Relaxed surfaces of PbTi7O16 (P1)

Miller indices refer to the conventional cell with roughly a = 5.1 Å, b = 5.4 Å, c = 9.2 Å, alpha = 90.0°, beta = 90.0°, gamma = 90.0°. A slab's termination, or an adsorbate's site, needn't be the most stable one. Unless it was free, the lattice is the bulk crystal's, which may come from another functional.

A (010) slab (64 O, 4 Pb and 28 Ti atoms), relaxed in r2SCAN with the first 36 atoms held:
96
Lattice="9.3345 0 0 -0.0238 10.4194 0 0 0 25.7488" pbc="T T F"
Ti 1.221 3.245 11.342
Ti 1.209 8.455 11.342
Ti 5.928 4.383 11.522
O 2.217 4.907 11.482
Ti 5.917 9.592 11.522
O 2.205 10.116 11.482
O 6.837 2.694 11.604
O 6.825 7.904 11.604
O 4.819 0.849 11.833
O 0.116 1.694 11.754
O 4.807 6.059 11.833
O 0.104 6.903 11.754
O 0.057 4.124 12.874
O 0.045 9.333 12.874
O 2.298 2.519 13.049
O 4.881 3.447 12.964
O 2.286 7.729 13.049
O 4.869 8.657 12.964
O 6.859 0.088 13.151
Pb 1.35 0.652 13.216
Ti 5.949 1.781 13.192
O 6.847 5.298 13.151
Pb 1.338 5.862 13.216
Ti 5.937 6.991 13.192
Ti 8.135 4.337 14.22
Ti 8.124 9.547 14.22
Ti 3.592 3.177 14.273
Ti 3.58 8.387 14.273
O 7.228 2.656 14.366
O 2.736 4.861 14.436
O 7.216 7.866 14.366
O 2.724 10.071 14.436
O 4.674 1.537 14.575
O 4.663 6.746 14.575
O 9.18 0.772 14.664
O 9.168 5.982 14.664
O 4.882 8.221 7.228
O 9.21 9.668 7.208
O 4.758 3.18 7.324
Pb 1.29 5.798 7.311
O 6.693 0.362 7.539
O 2.152 2.442 7.471
O 6.933 5.463 7.592
O 2.24 7.694 7.581
Pb 1.313 0.619 7.722
Ti 5.89 1.97 8.024
Ti 5.96 7.033 7.985
Ti 3.496 8.3 8.604
Ti 7.872 9.896 8.558
Ti 3.422 3.189 8.686
O 2.721 4.884 8.784
O 7.212 8.098 8.811
O 2.815 10.098 8.771
O 7.214 2.892 8.869
Ti 7.9 4.712 8.964
O 9.152 6.074 9.045
O 9.084 0.965 9.074
O 4.659 1.625 9.248
O 4.674 6.748 9.191
O 9.259 3.541 10.076
O 9.274 8.738 10.063
O 4.663 4.164 10.197
O 4.658 9.389 10.197
O 7.175 0.176 10.335
O 2.481 2.274 10.255
O 2.541 7.498 10.314
O 7.112 5.47 10.393
Ti 8.221 7.214 10.423
Ti 3.614 0.559 10.493
Ti 8.161 1.86 10.467
Ti 3.559 5.805 10.486
O 9.312 8.64 15.507
O 9.254 3.443 15.61
O 4.732 4.085 15.6
O 4.665 9.271 15.633
O 7.256 0.105 15.896
O 2.655 2.183 15.932
O 7.278 5.338 15.945
O 2.624 7.383 15.857
Ti 8.094 1.865 16.028
Ti 3.597 5.676 16.124
Ti 8.165 7.093 16.118
Ti 3.515 0.438 16.2
Ti 1.31 8.355 16.677
Ti 1.35 3.248 16.753
Ti 6.022 4.372 16.801
Ti 5.975 9.58 16.793
O 2.278 4.787 17.043
O 6.919 2.77 17.113
O 6.896 8.007 17.11
O 2.231 9.903 17.123
O 0.16 1.598 17.366
O 0.18 7.136 17.417
O 4.851 0.43 17.487
O 4.873 5.654 17.466
O 0.508 2.666 18.286

A (010) slab (32 O, 2 Pb and 14 Ti atoms), relaxed in r2SCAN with the first 22 atoms held:
48
Lattice="5.2097 0 0 0.0213 9.3344 0 0 0 24.7072" pbc="T T F"
O 1.051 4.654 10.208
O 2.925 2.544 10.305
Ti 4.576 3.603 10.442
O 5.131 7.203 10.41
Ti 3.441 8.134 10.425
Ti 1.967 1.229 11.342
O 0.308 2.228 11.482
Ti 0.841 5.938 11.522
O 2.531 6.843 11.604
O 3.516 0.12 11.754
O 4.371 4.821 11.833
O 1.086 0.066 12.874
O 2.696 2.304 13.049
O 1.774 4.889 12.964
Pb 4.56 1.352 13.216
Ti 3.442 5.953 13.192
O 5.137 6.859 13.151
Ti 0.891 8.145 14.22
Ti 2.041 3.599 14.273
O 0.355 2.747 14.436
O 2.57 7.234 14.366
O 3.684 4.678 14.575
O 0.822 9.333 7.235
O 2.092 4.853 7.312
O 2.833 2.343 7.474
O 4.996 6.794 7.627
Pb 4.53 1.313 7.67
Ti 3.386 5.965 7.961
Ti 2.04 3.58 8.695
Ti 0.679 8.05 8.666
O 0.323 2.811 8.755
O 2.431 7.246 8.811
O 4.325 9.142 9.106
O 3.629 4.73 9.219
O 1.74 9.282 10.048
O 4.446 9.201 14.697
O 1.784 0.003 15.501
O 1.149 4.702 15.621
O 3.062 2.64 15.882
O 5.106 7.299 15.944
Ti 3.348 8.19 16.114
Ti 4.804 3.54 16.184
Ti 2.064 1.331 16.677
Ti 0.851 6.022 16.79
O 0.51 2.251 17.116
O 2.433 6.912 17.109
O 3.268 0.194 17.429
O 4.803 4.854 17.488

A (001) slab (64 O, 4 Pb and 28 Ti atoms), relaxed in r2SCAN with the first 56 atoms held:
96
Lattice="5.2097 0 0 0.1117 11.0491 0 0 0 33.3685" pbc="T T F"
O 4.273 3.532 11.922
O 1.675 4.664 11.862
O 4.329 9.057 11.922
O 1.731 10.189 11.862
O 3.53 0.748 12.084
O 0.953 1.906 12.078
O 3.585 6.273 12.084
O 1.009 7.431 12.078
Ti 4.478 2.133 13.131
Ti 4.534 7.658 13.131
Ti 1.887 0.439 13.161
Ti 1.943 5.963 13.161
O 0.2 0.597 14.014
O 0.256 6.122 14.014
O 2.826 1.989 14.189
O 2.882 7.513 14.189
O 2.597 4.731 14.447
O 2.653 10.255 14.447
O 0.21 3.163 14.513
O 0.265 8.688 14.513
Pb 4.462 4.891 15.401
Pb 4.518 10.416 15.401
Ti 1.869 3.016 15.511
Ti 1.925 8.541 15.511
O 3.418 3.421 16.623
O 3.474 8.946 16.623
O 0.988 4.541 16.684
O 1.043 10.066 16.684
O 1.643 1.742 16.796
O 1.699 7.266 16.796
O 4.283 0.805 16.915
O 4.338 6.329 16.915
Ti 0.716 0.354 17.949
Ti 3.321 2.084 17.934
Ti 0.772 5.878 17.949
Ti 3.377 7.608 17.934
O 2.395 0.493 18.861
O 5.011 2.061 18.865
O 2.451 6.018 18.861
O 5.067 7.586 18.865
O 2.412 3.254 19.233
O 5.017 4.801 19.228
O 2.467 8.778 19.233
O 5.073 10.325 19.228
Ti 0.721 3.165 20.137
Ti 3.323 4.836 20.134
Ti 0.777 8.689 20.137
Ti 3.379 10.36 20.134
O 1.654 4.6 21.197
O 1.71 10.125 21.197
O 4.252 3.468 21.256
O 4.307 8.993 21.256
O 3.508 0.685 21.418
O 0.932 1.843 21.412
O 3.564 6.209 21.418
O 0.987 7.367 21.412
O 5.137 5.341 7.145
O 4.24 6.39 7.442
O 4.234 0.809 7.61
O 1.623 1.854 7.607
O 1.765 7.473 7.659
Ti 3.075 1.855 8.623
Ti 0.674 6.262 8.574
Ti 0.465 0.819 8.658
Ti 3.198 7.447 8.718
O 5.036 7.695 9.535
O 2.333 0.498 9.584
O 4.954 2.182 9.595
O 2.413 6.034 9.564
O 2.433 3.345 9.847
O 5.046 4.893 9.898
O 2.497 8.839 9.885
O 5.075 10.376 9.857
Ti 0.811 3.313 10.843
Ti 3.436 4.839 10.812
Ti 0.809 8.807 10.821
Ti 3.446 10.39 10.815
Ti 1.827 0.406 22.47
Ti 4.46 2.079 22.522
Ti 1.878 5.916 22.485
Ti 4.526 7.596 22.509
O 0.269 0.713 23.492
O 2.857 1.777 23.534
O 0.279 6.183 23.471
O 2.884 7.337 23.522
O 2.539 4.67 23.76
O 2.589 10.195 23.797
O 5.11 3.29 23.931
O 5.239 8.801 23.882
Ti 1.731 3.071 24.358
Ti 1.846 8.65 24.41
Pb 4.286 5.061 25.122
Pb 4.436 10.554 25.173
O 2.041 3.19 25.982
O 2.827 8.566 26.025
O 1.439 9.013 26.202

A (012) slab (48 O, 3 Pb and 21 Ti atoms), relaxed in r2SCAN with the first 24 atoms held:
72
Lattice="5.2097 0 0 0.1329 14.5128 0 0 0 24.4302" pbc="T T F"
O 0.287 2.092 10.903
O 3.663 6.035 11.043
O 2.566 9.408 11.022
O 4.493 13.254 11.226
Ti 1.946 1.337 11.573
Ti 2.02 5.106 11.669
Ti 0.875 8.758 11.658
Ti 0.926 12.244 11.727
O 1.853 14.047 11.737
O 1.086 6.926 11.783
O 2.675 3.334 11.861
O 5.171 10.596 12.013
O 0.333 4.678 12.424
O 2.605 11.764 12.515
O 3.495 0.932 12.685
Pb 4.539 2.844 12.695
Ti 4.611 6.422 12.736
O 4.406 8.271 12.71
Ti 3.477 10.04 12.73
Ti 3.531 13.578 12.828
O 1.808 9.176 13.392
O 1.065 1.75 13.452
O 2.959 5.631 13.453
O 5.222 12.962 13.527
O 0.434 12.356 7.343
O 3.552 1.76 7.531
O 2.423 5.287 7.505
O 4.437 8.907 7.603
O 1.031 2.696 8.077
O 1.757 9.805 8.1
O 2.703 13.607 8.105
Ti 1.815 11.733 8.216
Ti 2.113 1.017 8.272
Ti 0.955 4.632 8.264
O 5.137 6.345 8.285
Ti 0.651 8.197 8.385
O 0.307 0.438 8.819
O 2.515 7.542 8.94
Ti 4.612 2.214 9.039
O 3.615 11.209 9
O 4.336 4.048 9.061
Ti 3.418 5.854 9.066
Ti 3.38 9.354 9.107
Pb 4.552 13.175 9.055
O 1.753 4.888 9.835
O 2.919 1.354 9.884
O 1.136 11.991 9.895
O 5.114 8.707 9.962
O 0.337 6.361 14.425
O 3.736 10.353 14.549
O 2.593 13.686 14.539
O 4.399 3.039 14.736
Ti 1.938 5.564 15.228
O 1.734 3.748 15.299
Ti 0.8 1.988 15.429
Ti 2.056 9.396 15.372
O 1.155 11.172 15.371
Ti 0.872 13.028 15.392
O 2.83 7.597 15.47
O 5.069 0.299 15.577
Ti 4.547 10.62 16.128
Ti 3.358 14.169 16.118
O 2.512 1.496 16.24
O 0.401 8.982 16.236
Ti 3.527 3.228 16.274
Pb 4.63 6.994 16.294
O 3.445 5.12 16.433
O 4.466 12.522 16.379
O 1.075 6.022 16.91
O 3.101 9.877 16.89
O 1.942 13.431 16.901
O 5.032 2.572 16.992

A (11-1) slab (48 O, 3 Pb and 21 Ti atoms), relaxed in r2SCAN with the first 27 atoms held:
72
Lattice="7.5553 0 0 -3.5858 10.0595 0 0 0 25.7548" pbc="T T F"
O 4.333 7.836 10.885
O 3.706 3.576 11.335
O 1.719 8.522 11.431
O 0.217 1.042 11.551
Ti -1.463 7.153 11.554
O 2.3 5.855 11.727
O 0.798 3.897 12.121
Ti 3.067 7.463 12.247
O -1.352 8.953 12.33
Pb 0.565 9.956 12.443
Ti -0.678 2.642 12.482
O 5.286 1.633 12.705
O -0.3 6.331 12.751
O 2.711 1.471 12.92
O 4.777 6.577 12.946
Ti 0.995 0.235 12.99
Ti 3.836 2.926 13.148
O 5.708 3.961 13.267
Ti 1.333 5.384 13.405
O 3.56 9.067 13.482
O 0.234 1.792 13.883
O 2.793 4.265 14.036
O 2.173 6.991 13.959
Ti -1.667 5.673 14.115
O 0.78 9.256 14.419
O 0.152 4.996 14.87
O -1.834 9.942 14.966
O 0.41 6.128 7.306
O -2.333 7.159 7.866
O 0.182 9.797 8.058
O 5.896 4.462 8.164
Ti 1.848 5.929 8.354
O 1.181 0.467 8.62
O 4.157 2.501 8.637
Ti -0.988 6.093 8.608
O 2.254 7.686 8.691
Pb 4.259 8.612 8.896
Ti 3.002 1.215 8.956
O 3.191 4.851 9.132
O 6.36 0.065 9.352
Ti 0.93 8.945 9.419
Ti 4.906 3.971 9.588
O 0.765 5.347 9.641
O 1.578 2.567 9.729
Ti -0.084 1.531 9.797
O -0.473 7.759 9.901
O 3.743 0.398 10.401
O 6.352 2.83 10.433
O -1.852 5.635 10.368
Ti 2.021 4.194 10.66
Ti 2.465 8.667 15.037
O 4.249 2.472 15.063
O -1.184 7.225 15.291
O 4.85 5.221 15.664
O 6.372 0.266 16.025
Pb 0.68 1.319 15.973
O 3.728 7.604 16.04
Ti -0.462 8.885 16.018
Ti 3.465 3.955 16.077
Ti 4.974 1.68 16.538
O 1.765 3.002 16.456
Ti 0.285 4.398 16.595
O 1.291 8.078 16.595
O -0.73 2.771 16.708
O 2.105 5.275 16.788
O 3.745 0.454 16.868
Ti -2.056 6.734 17.027
Ti 2.628 6.938 17.291
O 4.295 3.147 17.441
O -1.433 8.381 17.482
O -0.665 5.564 17.562
O 4.085 6.606 18.298

A (011) slab (48 O, 3 Pb and 21 Ti atoms), relaxed in r2SCAN with the first 30 atoms held:
72
Lattice="5.2097 0 0 0.0771 10.8791 0 0 0 28.9136" pbc="T T F"
Ti 3.475 5.736 11.61
O 5.166 4.926 12.069
O 3.572 7.548 12.084
O 2.752 10.087 12.09
O 3.663 2.028 12.199
Ti 2.02 0.945 12.487
Pb 4.616 9.351 12.717
O 0.333 0.294 13.061
O 1.142 8.07 13.076
O 1.086 2.628 13.189
O 2.566 5.223 13.281
Ti 0.875 4.401 13.669
Ti 4.611 1.841 13.925
O 2.959 0.859 14.344
O 4.406 3.597 14.504
O 5.171 6.022 14.605
O 4.493 8.791 14.729
Ti 0.926 7.673 14.873
Ti 3.477 5.262 15.101
O 1.808 4.229 15.445
O 0.343 1.185 15.519
O 2.605 6.962 15.461
O 1.853 9.374 15.472
Ti 2.002 0.252 15.905
Ti 3.531 8.574 16.35
O 2.73 2.046 16.83
O 5.222 7.763 16.809
O 3.628 10.386 16.824
O 3.718 4.866 16.939
Ti 2.076 3.783 17.227
O 2.92 7.408 7.208
O 3.666 10.119 7.535
Pb 4.615 6.608 7.97
Ti 2.297 9.046 8.014
O 0.473 8.403 8.157
O 0.932 5.281 8.299
O 1.149 10.78 8.325
O 2.455 2.506 8.638
Ti 4.747 9.995 9.024
Ti 0.987 1.628 9.123
O 3.039 8.878 9.641
O 4.363 0.814 9.716
O 5.142 3.202 9.779
O 4.368 5.974 9.963
Ti 0.859 4.916 10.162
Ti 3.469 2.46 10.292
O 1.775 1.322 10.692
O 2.526 4.154 10.721
O 1.757 6.559 10.732
O 0.392 9.238 10.744
Ti 1.961 8.301 11.296
Pb 4.622 1.306 17.435
O 1.105 10.861 17.779
O 0.409 3.115 17.876
O 1.119 5.431 18.027
O 2.548 8.105 17.984
Ti 0.805 7.18 18.554
Ti 4.789 4.564 18.943
O 3.06 3.67 19.12
O 4.335 0.796 19.43
O 4.408 6.41 19.352
O 5.123 8.822 19.351
Ti 3.277 8.031 19.648
Ti 0.795 10.423 19.775
O 1.694 1.271 19.979
O 1.871 7.09 20.143
O 0.451 3.982 20.42
O 2.539 9.744 20.398
Ti 2.017 2.93 20.473
Ti 3.449 0.502 20.958
O 5.081 10.576 21.435
O 3.149 2.208 21.719

A (10-1) slab (48 O, 3 Pb and 21 Ti atoms), relaxed in r2SCAN with the first 29 atoms held:
72
Lattice="5.5248 0 0 -0.0112 10.6795 0 0 0 28.4227" pbc="T T F"
O 0.9 8.393 11.903
O 4.731 3.012 11.966
O 3.458 5.937 11.984
O 0.698 5.617 12.174
Ti 2.295 9.762 12.211
Ti 5.049 7.16 12.329
O 3.346 0.742 12.354
O 1.938 3.442 12.509
O 0.779 0.315 12.61
O 3.692 8.599 12.607
Ti 3.215 2.422 13.32
Ti 2.297 5.25 13.42
O 3.636 4.144 14.13
O 2.085 9.661 14.197
O 5.032 7.191 14.25
O 2.292 6.885 14.445
Ti 0.638 0.389 14.5
O 4.937 1.838 14.458
Ti 3.405 8.438 14.621
O 2.197 1.736 14.808
O 1.028 4.832 14.767
O 4.85 9.81 14.909
Pb 5.116 3.576 15.623
Ti 0.594 6.536 15.705
O 0.964 0.245 16.456
O 4.784 5.543 16.519
O 3.511 8.468 16.537
O 0.751 8.149 16.728
Ti 2.359 1.614 16.764
O 1.065 4.333 7.295
O 0.896 5.799 7.25
O 3.729 3.425 7.589
O 3.066 9.016 7.758
O 1.979 1.076 7.873
Ti 4.865 4.762 7.943
Ti 2.157 7.432 7.907
O 3.586 6.164 8.074
O 0.503 8.276 8.083
Ti 2.422 2.67 8.687
Ti 2.958 10.522 8.816
O 3.573 1.614 9.595
O 2.033 7.265 9.735
O 4.949 4.773 9.78
O 4.709 10.056 9.814
O 2.223 4.418 9.948
Ti 0.407 8.57 9.852
O 0.898 2.408 10.013
Ti 3.291 5.894 10.113
O 1.912 10.003 10.247
O 4.72 7.327 10.404
Pb 5.111 1.082 11.011
Ti 0.594 3.991 11.126
Ti 5.145 9.663 16.849
O 3.402 3.259 16.945
O 2.046 5.926 17.109
O 3.751 0.443 17.194
O 0.763 2.785 17.179
Ti 2.496 7.48 17.808
Ti 3.439 4.774 18.185
O 2.22 1.597 18.744
O 5.175 9.836 18.756
O 3.779 6.659 18.85
Ti 0.745 2.963 19
O 4.992 4.311 19.1
Ti 3.779 0.581 19.162
O 2.167 4.191 19.331
O 1.395 7.81 19.299
O 5.103 1.676 19.789
Ti 1.017 9.464 20.064
O 2.756 10.174 20.214
Pb 5.404 6.55 20.46
O 0.203 8.819 21.4

A (10-1) slab (96 O, 6 Pb and 42 Ti atoms), relaxed in r2SCAN with the first 52 atoms held:
144
Lattice="10.6795 0 0 0.0116 11.0496 0 0 0 28.4409" pbc="T T F"
Pb 1.046 0.46 11.903
Pb 1.052 5.985 11.903
Ti 4.011 4.979 11.984
Ti 4.016 10.504 11.984
O 8.398 4.616 12.736
O 8.404 10.14 12.736
O 3.013 0.79 12.799
O 5.939 2.06 12.817
O 3.018 6.315 12.799
O 5.945 7.585 12.817
Ti 9.765 3.22 13.044
O 5.623 4.821 13.008
Ti 9.771 8.745 13.044
O 5.628 10.346 13.008
Ti 7.16 0.468 13.162
O 0.745 2.178 13.187
Ti 7.166 5.993 13.162
O 0.751 7.703 13.187
O 3.446 3.583 13.343
O 3.452 9.108 13.343
O 8.601 1.824 13.44
O 0.32 4.745 13.444
O 8.607 7.349 13.44
O 0.326 10.27 13.444
Ti 2.425 2.307 14.153
Ti 2.43 7.832 14.153
Ti 5.253 3.222 14.253
Ti 5.259 8.747 14.253
O 4.146 1.885 14.963
O 9.665 3.43 15.03
O 4.152 7.409 14.963
O 9.67 8.954 15.03
O 7.192 0.486 15.083
O 7.198 6.011 15.083
O 1.838 0.586 15.291
O 6.888 3.225 15.279
Ti 0.394 4.886 15.333
O 1.844 6.11 15.291
O 6.894 8.75 15.279
Ti 0.4 10.411 15.333
Ti 8.44 2.111 15.454
Ti 8.446 7.636 15.454
O 1.74 3.326 15.641
O 4.837 4.491 15.6
O 1.746 8.85 15.641
O 4.843 10.016 15.6
O 9.811 0.665 15.742
O 9.817 6.189 15.742
Pb 3.577 0.405 16.456
Ti 6.542 4.924 16.538
Pb 3.583 5.929 16.456
Ti 6.547 10.449 16.538
Pb 10.363 5.525 7.896
O 6.081 4.738 7.958
O 0.562 1.115 8.123
O 6.329 10.203 8.17
O 3.771 7.45 8.289
O 9.122 7.767 8.326
O 8.859 2.506 8.426
O 3.573 10.304 8.352
O 3.366 1.744 8.499
O 3.457 4.685 8.471
Ti 5.075 0.381 8.718
Ti 7.25 3.49 8.68
Ti 4.827 5.909 8.679
Ti 7.487 8.805 8.7
O 1.167 9.662 8.668
O 6.082 1.959 8.839
Ti 2.033 0.457 8.916
O 0.851 3.727 8.862
O 1.087 7.163 8.855
O 6.297 7.379 8.932
O 8.517 4.952 8.954
O 9.003 10.046 9.055
Ti 10.407 2.243 9.337
Ti 3.058 8.734 9.294
Ti 10.471 8.665 9.333
Ti 2.694 3.395 9.476
O 1.552 7.586 10.152
O 1.627 1.797 10.293
O 7.084 3.571 10.508
O 4.79 6.003 10.546
O 7.234 9.025 10.538
O 4.873 0.457 10.555
O 9.996 0.761 10.719
O 10.056 6.153 10.711
O 4.375 8.768 10.682
O 2.42 10.342 10.73
O 4.343 3.244 10.769
Ti 8.672 4.945 10.826
Ti 8.614 10.544 10.823
Ti 5.843 2.214 10.935
Ti 5.994 7.641 10.902
O 2.337 4.576 10.995
O 9.848 3.398 11.124
O 7.333 0.769 11.188
O 7.337 6.288 11.235
O 10.042 9.056 11.157
O 0.189 4.495 17.246
O 0.25 10.031 17.281
O 5.539 0.68 17.405
O 8.399 1.909 17.373
O 5.541 6.224 17.422
O 8.449 7.463 17.351
Ti 1.554 3.122 17.534
O 8.1 4.708 17.557
Ti 1.719 8.638 17.585
O 8.173 10.255 17.551
O 3.262 2.158 17.739
Ti 9.557 5.932 17.678
O 3.282 7.695 17.657
Ti 9.693 0.301 17.76
O 5.951 3.51 17.915
O 6.023 8.997 17.887
O 0.55 1.655 18.005
O 2.724 4.761 17.992
O 0.503 7.224 17.956
O 2.784 10.276 17.993
Ti 7.719 3.018 18.656
Ti 4.828 2.33 18.916
Ti 5.115 7.651 18.948
Ti 7.772 8.786 19.021
O 1.314 3.403 19.515
O 9.754 5.834 19.541
O 9.721 0.509 19.597
O 1.618 8.756 19.64
O 9.16 3.415 19.662
O 6.711 7.396 19.696
O 6.598 2.035 19.783
Ti 2.949 4.952 19.815
Ti 0.314 7.411 19.79
Ti 3.042 10.304 19.79
O 4.326 0.615 19.894
O 4.084 6.258 19.855
O 9.506 8.385 19.858
Ti 0.463 1.564 20.06
O 4.048 3.456 20.083
O 4.299 8.991 20.066
O 7.287 10.033 20.134
Ti 10.668 4.27 20.447
O 1.718 0.41 20.567
O 1.318 5.743 20.65
Pb 6.184 0.405 21.278
O 0.045 2.79 21.499

A (10-1) slab (96 O, 6 Pb and 42 Ti atoms), relaxed in r2SCAN with the first 52 atoms held:
144
Lattice="10.6795 0 0 0.0116 11.0496 0 0 0 28.4409" pbc="T T F"
Pb 1.046 0.46 11.903
Pb 1.052 5.985 11.903
Ti 4.011 4.979 11.984
Ti 4.016 10.504 11.984
O 8.398 4.616 12.736
O 8.404 10.14 12.736
O 3.013 0.79 12.799
O 5.939 2.06 12.817
O 3.018 6.315 12.799
O 5.945 7.585 12.817
Ti 9.765 3.22 13.044
O 5.623 4.821 13.008
Ti 9.771 8.745 13.044
O 5.628 10.346 13.008
Ti 7.16 0.468 13.162
O 0.745 2.178 13.187
Ti 7.166 5.993 13.162
O 0.751 7.703 13.187
O 3.446 3.583 13.343
O 3.452 9.108 13.343
O 8.601 1.824 13.44
O 0.32 4.745 13.444
O 8.607 7.349 13.44
O 0.326 10.27 13.444
Ti 2.425 2.307 14.153
Ti 2.43 7.832 14.153
Ti 5.253 3.222 14.253
Ti 5.259 8.747 14.253
O 4.146 1.885 14.963
O 9.665 3.43 15.03
O 4.152 7.409 14.963
O 9.67 8.954 15.03
O 7.192 0.486 15.083
O 7.198 6.011 15.083
O 1.838 0.586 15.291
O 6.888 3.225 15.279
Ti 0.394 4.886 15.333
O 1.844 6.11 15.291
O 6.894 8.75 15.279
Ti 0.4 10.411 15.333
Ti 8.44 2.111 15.454
Ti 8.446 7.636 15.454
O 1.74 3.326 15.641
O 4.837 4.491 15.6
O 1.746 8.85 15.641
O 4.843 10.016 15.6
O 9.811 0.665 15.742
O 9.817 6.189 15.742
Pb 3.577 0.405 16.456
Ti 6.542 4.924 16.538
Pb 3.583 5.929 16.456
Ti 6.547 10.449 16.538
Pb 10.384 5.449 7.812
O 6.09 4.751 7.965
O 0.558 1.104 8.126
O 6.322 10.216 8.164
O 3.739 7.442 8.293
O 9.09 7.781 8.314
O 8.865 2.515 8.419
O 3.572 10.302 8.354
O 3.366 1.738 8.5
O 3.457 4.678 8.469
Ti 5.069 0.393 8.717
Ti 7.253 3.503 8.684
Ti 4.816 5.913 8.68
Ti 7.471 8.81 8.696
O 1.173 9.636 8.679
O 6.087 1.968 8.839
O 0.854 3.722 8.845
Ti 2.028 0.447 8.918
O 0.993 7.11 8.852
O 6.276 7.389 8.927
O 8.556 4.951 8.951
O 9 10.048 9.053
Ti 10.409 2.243 9.337
Ti 10.46 8.647 9.329
Ti 3.057 8.738 9.304
Ti 2.702 3.389 9.481
O 1.549 7.536 10.111
O 1.625 1.796 10.291
O 7.086 3.578 10.507
O 4.781 6.005 10.543
O 7.231 9.025 10.538
O 4.872 0.46 10.554
O 9.992 0.768 10.721
O 4.368 8.769 10.69
O 2.417 10.34 10.731
O 4.344 3.244 10.767
Ti 8.685 4.959 10.828
O 10.017 6.204 10.792
Ti 8.616 10.543 10.82
Ti 5.851 2.216 10.934
Ti 5.995 7.638 10.903
O 2.334 4.57 10.997
O 9.859 3.411 11.121
O 7.333 0.77 11.188
O 7.322 6.283 11.23
O 10.048 9.066 11.153
O 0.188 4.493 17.246
O 0.251 10.032 17.281
O 5.54 0.68 17.399
O 8.4 1.91 17.375
O 5.542 6.222 17.42
O 8.449 7.462 17.352
Ti 1.554 3.122 17.534
O 8.101 4.706 17.557
Ti 1.72 8.639 17.586
O 8.176 10.254 17.551
O 3.262 2.16 17.74
Ti 9.557 5.929 17.676
O 3.286 7.698 17.657
Ti 9.693 0.301 17.76
O 5.953 3.509 17.92
O 6.024 8.997 17.885
O 0.554 1.654 18.005
O 2.723 4.761 17.992
O 0.507 7.22 17.954
O 2.787 10.278 17.996
Ti 7.711 3.016 18.656
Ti 4.822 2.328 18.921
Ti 5.103 7.665 18.95
Ti 7.771 8.776 19.012
O 1.309 3.404 19.515
O 9.753 5.83 19.539
O 9.721 0.511 19.596
O 1.613 8.757 19.636
O 9.15 3.427 19.674
O 6.705 7.4 19.697
O 6.6 2.032 19.787
Ti 2.952 4.952 19.815
Ti 0.32 7.409 19.788
Ti 3.05 10.309 19.793
O 4.333 0.617 19.892
O 4.082 6.258 19.852
O 9.503 8.373 19.856
Ti 0.466 1.56 20.059
O 4.044 3.454 20.087
O 4.296 8.99 20.077
O 7.297 10.031 20.128
Ti 10.666 4.272 20.447
O 1.72 0.409 20.569
O 1.314 5.745 20.65
Pb 6.184 0.395 21.274
O 0.037 2.785 21.497
